Relaxed point defects in Ga4Sb2TeGe (I-4)

Each is one defect in a periodic cell, named by the atoms that it adds and removes. Nearby atoms may have rearranged, and its site needn't be the most stable one. Unless it was free, the lattice is the bulk crystal's, which may come from another functional.

Ga in place of one Te atom (Ga25Ge6Sb12Te5, charge -2, atomic moments summing to 0.6 μB), relaxed in r2SCAN:
48
Lattice="3.0259 -9.0776 -6.0413 3.0259 9.0776 -6.0413 9.0776 -3.0259 6.0413" pbc="T T T"
Ge 9.047 -0.05 -9.051
Sb 6.074 -2.994 -9.043
Sb 6.019 2.999 -9.023
Ga 4.389 -4.544 -7.687
Ga 7.512 -1.265 -7.559
Ga 4.56 1.273 -7.554
Te 6.033 -6.055 -6.062
Sb 9.011 -2.964 -6.068
Sb 3.076 2.969 -6.054
Sb 3.046 -2.997 -6.003
Sb 15.103 -3.024 -6.014
Ga 6.05 -0.002 -6.018
Te 12.081 0 -6.031
Sb 9.055 2.997 -5.995
Te 6.046 6.04 -6.033
Ga 4.741 -1.466 -4.579
Ga 7.342 1.476 -4.587
Ga 4.586 -7.682 -4.384
Ga 7.485 -4.381 -4.414
Ga 13.521 -4.417 -4.369
Ga 10.582 -1.642 -4.387
Ga 4.574 4.386 -4.376
Ge 5.976 -3.004 -3.057
Ge 6.109 2.999 -3.062
Sb 9.05 -6.048 -3.023
Ge 12.098 -2.976 -2.99
Sb 3.036 -0.043 -3.039
Sb 9.04 0.042 -3.033
Ge 12.107 3.014 -2.998
Sb 9.069 6.045 -3.013
Ga 7.429 -1.587 -1.672
Ga 4.659 1.579 -1.68
Ga 10.712 -10.535 -1.624
Ga 7.385 -7.612 -1.645
Ga 4.687 -4.513 -1.636
Ga 10.73 -4.498 -1.643
Ga 1.376 -1.542 -1.616
Ga 10.724 1.524 -1.623
Ga 7.381 4.505 -1.632
Te 9.075 -3.029 0.007
Sb 6.047 -0.001 -0.033
Te 9.063 3.027 0
Ga 10.554 -7.431 1.63
Ga 7.61 -4.687 1.634
Ga 4.49 -1.378 1.623
Ga 7.589 1.381 1.627
Ga 10.561 -1.381 1.651
Ge 9.07 0.01 3.019

Sb in place of one Ge atom (Ga64Ge15Sb33Te16, charge +1), relaxed in r2SCAN:
128
Lattice="0 -12.1035 -12.0825 -12.1035 0 -12.0825 12.1035 0 -12.0825" pbc="T T T"
Ga -1.63 -10.638 -31.866
Ga 1.581 -10.574 -28.681
Ga -1.581 -7.582 -28.682
Ga -4.611 -10.45 -28.572
Sb -0.001 -9.078 -27.187
Ga -7.444 -10.544 -25.799
Ga 4.683 -10.539 -25.802
Ga -4.682 -7.618 -25.803
Ga -1.383 -4.466 -25.798
Ga -1.495 -10.655 -25.689
Ga 1.496 -7.503 -25.688
Te -3.043 -9.068 -24.149
Te 3.047 -9.088 -24.149
Sb -0.02 -6.023 -24.13
Ga -10.533 -10.726 -22.539
Ga -4.5 -10.734 -22.524
Ga 1.563 -10.717 -22.507
Ga 7.62 -10.719 -22.534
Ga -7.621 -7.437 -22.532
Ga -1.562 -7.438 -22.504
Ga 4.502 -7.419 -22.52
Ga -4.489 -4.67 -22.532
Ga 1.576 -4.654 -22.515
Ga -1.559 -1.378 -22.533
Sb -6.048 -9.075 -21.153
Sb 6.049 -9.081 -21.153
Sb 0.001 -9.078 -21.133
Ge 3.028 -6.05 -21.133
Ge -3.032 -6.048 -21.133
Sb -0.002 -3.022 -21.146
Ge -3.029 -0.004 -21.141
Ge 3.027 -0.003 -21.143
Ga -7.67 -10.654 -19.778
Ga -1.64 -10.648 -19.754
Ga 4.414 -10.64 -19.757
Ga -10.474 -7.519 -19.781
Ga -4.413 -7.518 -19.756
Ga 1.641 -7.51 -19.753
Ga 7.672 -7.503 -19.777
Ga -7.689 -4.591 -19.759
Ga -1.634 -4.592 -19.758
Ga 4.419 -4.589 -19.761
Ga -4.414 -1.463 -19.758
Ga 1.65 -1.476 -19.77
Sb -9.046 -9.065 -18.157
Sb 9.047 -9.094 -18.157
Sb -3.025 -9.08 -18.123
Sb 3.025 -9.08 -18.123
Te -6.05 -6.052 -18.123
Te 0.001 -6.052 -18.124
Te 6.051 -6.053 -18.124
Sb -3.028 -3.03 -18.125
Sb 3.028 -3.031 -18.125
Te -6.052 -0.002 -18.123
Te -0.004 -0.019 -18.143
Ga -4.581 -10.462 -16.491
Ga 1.46 -10.458 -16.489
Ga -7.492 -7.706 -16.489
Ga -1.46 -7.698 -16.491
Ga 4.582 -7.692 -16.493
Ga -10.645 -4.388 -16.484
Ga -4.588 -4.408 -16.485
Ga 1.465 -4.411 -16.494
Ga 7.5 -4.391 -16.504
Ga -1.457 -1.665 -16.486
Ga 4.604 -1.659 -16.504
Ga -7.516 -1.644 -16.486
Sb 3.026 -12.101 -15.108
Ge -6.036 -9.08 -15.095
Ge -0.001 -9.078 -15.098
Ge 6.035 -9.075 -15.097
Sb -3.024 -6.054 -15.108
Sb 3.024 -6.051 -15.107
Sb -9.048 -6.029 -15.128
Sb 9.05 -6.018 -15.083
Ge -6.052 -3.026 -15.1
Ge 0 -3.042 -15.095
Ge 6.051 -3.026 -15.094
Sb -3.053 -0.022 -15.13
Sb 3.055 -0.033 -15.083
Ga -1.387 -10.539 -13.719
Ga -4.657 -7.612 -13.715
Ga 1.388 -7.618 -13.721
Ga -7.427 -4.477 -13.708
Ga -1.392 -4.495 -13.716
Ga 4.663 -4.491 -13.722
Ga -10.709 -1.559 -13.716
Ga -4.674 -1.576 -13.711
Ga 1.385 -1.587 -13.717
Ga 7.441 -1.563 -13.722
Te -3.024 -9.078 -12.085
Te 3.027 -9.078 -12.087
Sb -6.046 -6.05 -12.082
Sb -0.001 -6.055 -12.085
Sb 6.048 -6.052 -12.078
Te -9.076 -3.026 -12.084
Te -3.024 -3.026 -12.087
Te 3.029 -3.031 -12.08
Te 9.076 -3.023 -12.08
Sb -6.055 -0.004 -12.084
Sb 6.055 -0.004 -12.077
Sb 0.021 -0.032 -12.048
Ga -1.569 -7.428 -10.455
Ga -4.486 -4.666 -10.451
Ga 1.56 -4.675 -10.452
Ga -7.613 -1.384 -10.449
Ga -1.575 -1.397 -10.433
Ga 4.488 -1.382 -10.447
Sb 0.001 -9.078 -9.083
Ge -3.027 -6.049 -9.06
Ge 3.025 -6.049 -9.057
Sb -6.05 -3.026 -9.066
Sb 0.004 -3.029 -9.064
Sb 6.052 -3.026 -9.064
Ge -3.028 0 -9.053
Ge 3.03 -0.004 -9.05
Ga -1.648 -4.578 -7.688
Ga -4.417 -1.462 -7.678
Ga 1.635 -1.462 -7.674
Te 0.006 -6.035 -6.059
Sb -3.027 -3.022 -6.043
Sb 3.028 -3.026 -6.042
Te -6.048 0 -6.041
Te 0.001 -0.002 -6.041
Ga -1.464 -1.641 -4.411
Ge 0 -3.011 -3.013
Sb -3.023 -0.001 -3.023
Sb 0.001 -0.001 -0.002

Te in place of one Sb atom (Ga64Ge16Sb31Te17, charge +1), relaxed in r2SCAN:
128
Lattice="0 -12.1035 -12.0825 -12.1035 0 -12.0825 12.1035 0 -12.0825" pbc="T T T"
Ga -1.714 -10.706 -31.781
Sb 3.031 -9.097 -30.191
Ga -4.598 -10.474 -28.566
Ga 1.454 -10.458 -28.551
Ga -1.455 -7.698 -28.549
Ge -6.054 -9.078 -27.179
Ge 0 -9.078 -27.157
Ge 6.051 -9.077 -27.179
Ge -0.001 -3.026 -27.177
Ga -7.431 -10.557 -25.808
Ga -1.394 -10.544 -25.791
Ga 4.658 -10.533 -25.8
Ga -4.658 -7.624 -25.8
Ga 1.396 -7.614 -25.792
Ga -1.385 -4.49 -25.797
Te -9.072 -9.076 -24.167
Te -3.024 -9.078 -24.162
Te 3.025 -9.08 -24.161
Te 9.073 -9.081 -24.164
Sb -6.045 -6.054 -24.169
Sb -0.001 -6.055 -24.163
Sb 6.045 -6.053 -24.165
Te -3.022 -3.027 -24.162
Ga -10.475 -10.794 -22.581
Ga -4.481 -10.727 -22.534
Ga 1.561 -10.724 -22.529
Ga 7.593 -10.717 -22.531
Ga -7.595 -7.439 -22.53
Ga -1.562 -7.433 -22.529
Ga 4.48 -7.429 -22.533
Ga -4.486 -4.673 -22.528
Ga 1.568 -4.678 -22.535
Ga -1.55 -1.396 -22.532
Sb -6.039 -9.079 -21.147
Sb 0 -9.078 -21.149
Sb 6.039 -9.077 -21.147
Ge -3.026 -6.054 -21.138
Ge 3.024 -6.052 -21.135
Ge 9.053 -6.035 -21.099
Sb 0.003 -3.037 -21.147
Ge 3.045 -0.016 -21.099
Ga -7.665 -10.635 -19.754
Ga -1.634 -10.642 -19.761
Ga 4.411 -10.65 -19.755
Ga -4.41 -7.51 -19.755
Ga 1.635 -7.516 -19.761
Ga 7.664 -7.522 -19.754
Ga -7.686 -4.588 -19.751
Ga -1.637 -4.598 -19.757
Ga 4.413 -4.594 -19.759
Ga -4.416 -1.468 -19.75
Ga 1.632 -1.483 -19.756
Ga -10.395 -7.452 -19.7
Sb -3.024 -9.08 -18.126
Sb 3.024 -9.081 -18.127
Sb 9.07 -9.059 -18.106
Te -6.051 -6.05 -18.126
Te 0.001 -6.055 -18.124
Te 6.047 -6.054 -18.116
Te 12.097 -6.051 -18.12
Sb -3.027 -3.034 -18.125
Sb 3.025 -3.035 -18.115
Sb 9.078 -3.021 -18.115
Te -6.051 -0.005 -18.125
Te 0.005 -0.004 -18.122
Te 6.057 -0.001 -18.116
Ga -4.585 -10.451 -16.489
Ga 1.464 -10.461 -16.495
Ga -7.507 -7.682 -16.485
Ga -1.465 -7.695 -16.495
Ga 4.582 -7.704 -16.49
Ga -10.626 -4.397 -16.482
Ga -4.594 -4.404 -16.489
Ga 1.452 -4.411 -16.488
Ga 7.512 -4.405 -16.488
Ga -1.479 -1.656 -16.482
Ga -7.511 -1.649 -16.49
Ga 4.588 -1.647 -16.488
Ge -0.001 -9.078 -15.109
Sb -9.076 -6.05 -15.102
Sb -3.028 -6.05 -15.112
Sb 3.025 -6.051 -15.107
Sb 9.076 -6.048 -15.103
Ge -6.053 -3.026 -15.096
Ge -0.002 -3.027 -15.093
Ge 6.05 -3.026 -15.092
Sb -3.027 -0.002 -15.102
Sb 3.026 -0.003 -15.103
Ga -1.39 -10.532 -13.732
Ga -4.67 -7.602 -13.726
Ga 1.389 -7.625 -13.733
Ga -7.44 -4.484 -13.718
Ga -1.405 -4.482 -13.722
Ga 4.661 -4.49 -13.715
Ga -10.698 -1.572 -13.724
Ga -4.664 -1.57 -13.718
Ga 1.386 -1.565 -13.715
Ga 7.444 -1.566 -13.716
Sb 0.01 -6.05 -12.096
Te -9.074 -3.026 -12.078
Te -3.029 -3.028 -12.078
Te 3.025 -3.026 -12.08
Sb -6.046 -0.004 -12.081
Sb 0.001 -0.003 -12.08
Sb 6.045 -0.002 -12.088
Ga -1.632 -7.359 -10.497
Ga -4.497 -4.669 -10.459
Ga 1.55 -4.656 -10.451
Ga -7.61 -1.382 -10.458
Ga -1.569 -1.375 -10.452
Ga 4.486 -1.378 -10.445
Te -0.001 -9.079 -9.072
Ge 3.039 -6.035 -9.089
Sb -6.053 -3.025 -9.06
Sb -0.003 -3.016 -9.066
Sb 6.051 -3.026 -9.065
Ge -3.026 0 -9.052
Ge 3.023 0 -9.055
Ge 9.062 -0.018 -9.09
Ga -1.632 -4.571 -7.673
Ga -4.413 -1.46 -7.676
Ga 1.638 -1.459 -7.674
Sb 3.027 -3.024 -6.043
Te 0.002 0.001 -6.043
Ga -1.454 -1.64 -4.407
Sb -3.026 0 -3.024
Sb 3.027 -0.001 -3.029
Sb -0.011 -0.006 -0.014

Sb in place of one Te atom (Ga64Ge16Sb33Te15, charge -1), relaxed in r2SCAN:
128
Lattice="0 -12.1035 -12.0825 -12.1035 0 -12.0825 12.1035 0 -12.0825" pbc="T T T"
Ga -1.582 -10.699 -31.784
Sb -3.017 -9.087 -30.221
Sb 3.017 -9.085 -30.195
Ga -4.568 -10.456 -28.566
Ga 1.403 -10.511 -28.64
Ga -1.457 -7.72 -28.57
Sb 3.01 -12.083 -27.202
Ge -6.048 -9.079 -27.185
Ge 0.033 -9.089 -27.191
Ge 6.047 -9.079 -27.18
Ge -0.002 -3.025 -27.18
Ga 4.657 -10.552 -25.811
Ga -7.436 -10.536 -25.8
Ga -1.385 -10.538 -25.825
Ga -4.662 -7.616 -25.804
Ga 1.381 -7.614 -25.802
Ga -1.392 -4.49 -25.802
Te -3.023 -9.081 -24.172
Te 3.028 -9.079 -24.169
Sb -0.003 -6.052 -24.164
Sb 6.05 -6.054 -24.162
Sb -0.001 -0.001 -24.153
Ga -10.535 -10.722 -22.513
Ga -4.489 -10.72 -22.536
Ga 1.56 -10.725 -22.538
Ga 7.615 -10.734 -22.532
Ga -7.615 -7.431 -22.534
Ga -1.57 -7.432 -22.535
Ga 4.484 -7.435 -22.527
Ga -4.491 -4.671 -22.534
Ga 1.548 -4.665 -22.526
Ga -1.573 -1.379 -22.511
Sb -6.055 -9.081 -21.15
Sb -0.001 -9.076 -21.151
Ge 3.025 -12.102 -21.141
Ge 9.083 -12.075 -21.124
Sb 6.055 -9.078 -21.149
Sb 12.09 -9.086 -21.138
Ge -9.08 -6.053 -21.139
Ge -3.027 -6.05 -21.139
Ge 9.077 -6.056 -21.142
Ge 3.023 -6.045 -21.141
Sb 0.011 -3.015 -21.138
Ge 3.013 -0.027 -21.125
Ga -7.708 -10.643 -19.765
Ga -1.64 -10.64 -19.763
Ga 4.417 -10.643 -19.76
Ga -10.462 -7.53 -19.766
Ga -4.416 -7.515 -19.764
Ga 1.636 -7.509 -19.76
Ga 7.696 -7.518 -19.75
Ga -7.688 -4.59 -19.765
Ga -1.644 -4.574 -19.767
Ga 4.406 -4.584 -19.75
Ga -4.399 -1.461 -19.763
Ga 1.58 -1.407 -19.701
Te 6.058 -12.1 -18.124
Sb -3.028 -9.08 -18.123
Sb 3.026 -9.077 -18.125
Te -12.102 -6.058 -18.127
Te -6.051 -6.052 -18.127
Te 6.053 -6.051 -18.129
Te -0.002 -6.046 -18.127
Sb -3.019 -3.02 -18.112
Sb 3.015 -3.017 -18.137
Sb 9.075 -3.029 -18.125
Sb -0.002 -0.001 -18.119
Te 6.045 -0.003 -18.124
Ga -1.406 -1.592 -16.555
Ga -4.596 -10.462 -16.493
Ga 1.464 -10.457 -16.489
Ga -7.517 -7.703 -16.501
Ga -1.462 -7.692 -16.494
Ga 4.591 -7.693 -16.489
Ga -10.644 -4.41 -16.491
Ga -4.587 -4.399 -16.5
Ga 1.455 -4.384 -16.486
Ga 7.511 -4.41 -16.486
Ga -7.509 -1.641 -16.494
Ga 4.567 -1.647 -16.484
Ge -0.002 -9.077 -15.098
Sb -9.075 -6.053 -15.109
Sb -3.03 -6.05 -15.109
Sb 9.083 -6.057 -15.113
Sb 3.02 -6.046 -15.114
Ge -6.051 -3.025 -15.097
Ge -0.036 -3.015 -15.106
Ge 6.046 -3.023 -15.101
Sb -3.013 -0.019 -15.118
Ga -1.384 -10.544 -13.715
Ga -4.664 -7.618 -13.721
Ga 1.391 -7.614 -13.72
Ga -7.441 -4.486 -13.719
Ga -1.381 -4.492 -13.718
Ga 4.663 -4.49 -13.721
Ga -10.721 -1.559 -13.715
Ga -4.659 -1.553 -13.728
Ga 1.384 -1.567 -13.742
Ga 7.436 -1.568 -13.718
Te -3.026 -9.078 -12.083
Te 3.026 -9.078 -12.085
Sb 0.002 -6.054 -12.08
Sb 6.052 -6.053 -12.086
Te -9.079 -3.026 -12.083
Te -3.026 -3.025 -12.086
Te 3.024 -3.024 -12.089
Te 9.078 -3.026 -12.084
Sb -6.049 -0.002 -12.086
Sb -0.001 -0.001 -12.093
Sb 6.046 -0.001 -12.086
Ga 1.568 -4.67 -10.453
Ga -1.562 -1.377 -10.454
Ga 4.486 -1.383 -10.452
Ga -1.551 -7.438 -10.442
Ga -4.488 -4.666 -10.446
Ga -7.62 -1.367 -10.448
Sb -6.057 -3.023 -9.066
Sb -0.001 -3.025 -9.068
Sb 6.053 -3.022 -9.067
Ge -3.028 -0.001 -9.058
Ga -1.637 -4.595 -7.678
Ga -4.418 -1.461 -7.676
Ga 1.639 -1.464 -7.679
Sb 3.026 -3.028 -6.04
Te 0.001 0 -6.043
Ga -1.466 -1.646 -4.409
Sb -3.028 0.001 -3.024
Sb 3.027 0.001 -3.024

Ge in place of one Sb atom (Ga64Ge17Sb31Te16, charge -1), relaxed in r2SCAN:
128
Lattice="0 -12.1035 -12.0825 -12.1035 0 -12.0825 12.1035 0 -12.0825" pbc="T T T"
Ga -1.635 -10.634 -31.862
Te 0.003 -12.101 -30.21
Ga -4.589 -10.451 -28.578
Ga 1.462 -10.457 -28.574
Ga -1.462 -7.693 -28.577
Sb -3.027 -12.099 -27.191
Sb 3.029 -12.102 -27.19
Ge -6.052 -9.077 -27.179
Ge 0.001 -9.073 -27.179
Ge 6.055 -9.078 -27.178
Ga -7.457 -10.533 -25.808
Ga -1.387 -10.537 -25.801
Ga 4.67 -10.542 -25.795
Ga -4.663 -7.611 -25.805
Ga 1.386 -7.606 -25.799
Ga -1.39 -4.468 -25.802
Ge -12.103 -12.1 -24.159
Sb -6.066 -12.102 -24.165
Te -9.09 -9.093 -24.16
Te -3.025 -9.076 -24.164
Te 3.029 -9.073 -24.164
Sb 0.003 -6.038 -24.162
Ga -10.646 -10.831 -22.646
Ga -1.454 -1.268 -22.646
Ga -4.496 -10.725 -22.533
Ga 1.567 -10.719 -22.53
Ga 7.644 -10.719 -22.527
Ga -7.629 -7.441 -22.541
Ga -1.558 -7.423 -22.533
Ga 4.494 -7.428 -22.524
Ga -4.474 -4.66 -22.543
Ga 1.566 -4.647 -22.522
Ge -9.119 -12.077 -21.171
Sb -12.079 -9.104 -21.174
Sb 6.06 -9.08 -21.151
Sb -0.02 -2.994 -21.173
Ge -2.982 -0.021 -21.17
Ge -3.028 -12.1 -21.136
Ge 3.028 -12.102 -21.136
Sb -6.054 -9.074 -21.148
Sb 0.002 -9.073 -21.147
Ge -9.077 -6.05 -21.138
Ge -3.025 -6.048 -21.138
Ge 3.023 -6.047 -21.141
Ga -7.709 -10.646 -19.779
Ga -1.635 -10.641 -19.756
Ga 4.419 -10.637 -19.758
Ga -10.472 -7.523 -19.772
Ga -4.41 -7.515 -19.758
Ga 1.642 -7.509 -19.755
Ga 7.692 -7.511 -19.76
Ga -7.69 -4.583 -19.76
Ga -1.629 -4.575 -19.773
Ga 4.416 -4.589 -19.761
Ga -4.39 -1.452 -19.779
Ga 1.64 -1.463 -19.778
Te -6.053 -12.097 -18.126
Te 0.003 -12.099 -18.117
Sb -9.077 -9.076 -18.126
Sb -3.023 -9.078 -18.115
Sb 3.027 -9.077 -18.121
Sb 9.083 -9.079 -18.13
Te -6.05 -6.05 -18.123
Te -0.003 -6.054 -18.119
Te -12.096 -6.044 -18.119
Te 6.055 -6.049 -18.124
Sb -9.077 -3.021 -18.114
Sb -3.025 -3.025 -18.125
Sb 3.024 -3.021 -18.13
Te -6.045 -0.002 -18.127
Ga -4.572 -10.468 -16.47
Ga 1.471 -10.447 -16.47
Ga -7.516 -7.696 -16.485
Ga -1.452 -7.717 -16.465
Ga 4.592 -7.693 -16.491
Ga -10.651 -4.376 -16.462
Ga -4.588 -4.402 -16.484
Ga 1.465 -4.404 -16.493
Ga 7.516 -4.404 -16.489
Ga -7.528 -1.629 -16.472
Ga -1.459 -1.641 -16.493
Ga 4.592 -1.646 -16.496
Sb -2.996 -12.088 -15.076
Ge -0.016 -9.113 -15.057
Sb -3.025 -6.054 -15.104
Sb -9.077 -6.042 -15.104
Sb 3.024 -6.05 -15.108
Sb 9.083 -6.048 -15.107
Ge -12.089 -2.982 -15.056
Ge -6.056 -3.021 -15.095
Ge 0 -3.025 -15.097
Ge 6.053 -3.021 -15.096
Sb -9.106 -0.008 -15.076
Ga -4.652 -7.629 -13.705
Ga 1.395 -7.633 -13.722
Ga -7.45 -4.471 -13.703
Ga -1.383 -4.493 -13.715
Ga 4.666 -4.488 -13.721
Ga -4.668 -1.557 -13.715
Ga 1.39 -1.562 -13.719
Ga 7.46 -1.566 -13.726
Ga -1.271 -10.649 -13.604
Ga -10.83 -1.448 -13.603
Te -2.999 -9.094 -12.09
Sb -6.05 -6.05 -12.083
Sb 0 -6.064 -12.082
Sb 6.051 -6.052 -12.08
Te -9.099 -3.006 -12.09
Te -3.024 -3.024 -12.083
Te 3.03 -3.023 -12.081
Te 9.094 -3.007 -12.078
Sb 0.001 0.001 -12.08
Sb 6.067 0 -12.081
Ga 1.561 -4.674 -10.452
Ga -1.562 -7.451 -10.439
Ga -4.49 -4.67 -10.444
Ga -7.641 -1.381 -10.443
Ga -1.564 -1.379 -10.445
Ga 4.498 -1.373 -10.448
Ge -3.022 -6.052 -9.059
Sb -6.056 -3.019 -9.068
Sb 0.001 -3.025 -9.064
Sb 6.059 -3.024 -9.067
Ga -1.64 -4.59 -7.673
Ga -4.416 -1.462 -7.674
Ga 1.637 -1.458 -7.671
Sb -3.024 -3.022 -6.037
Ga -1.468 -1.647 -4.389
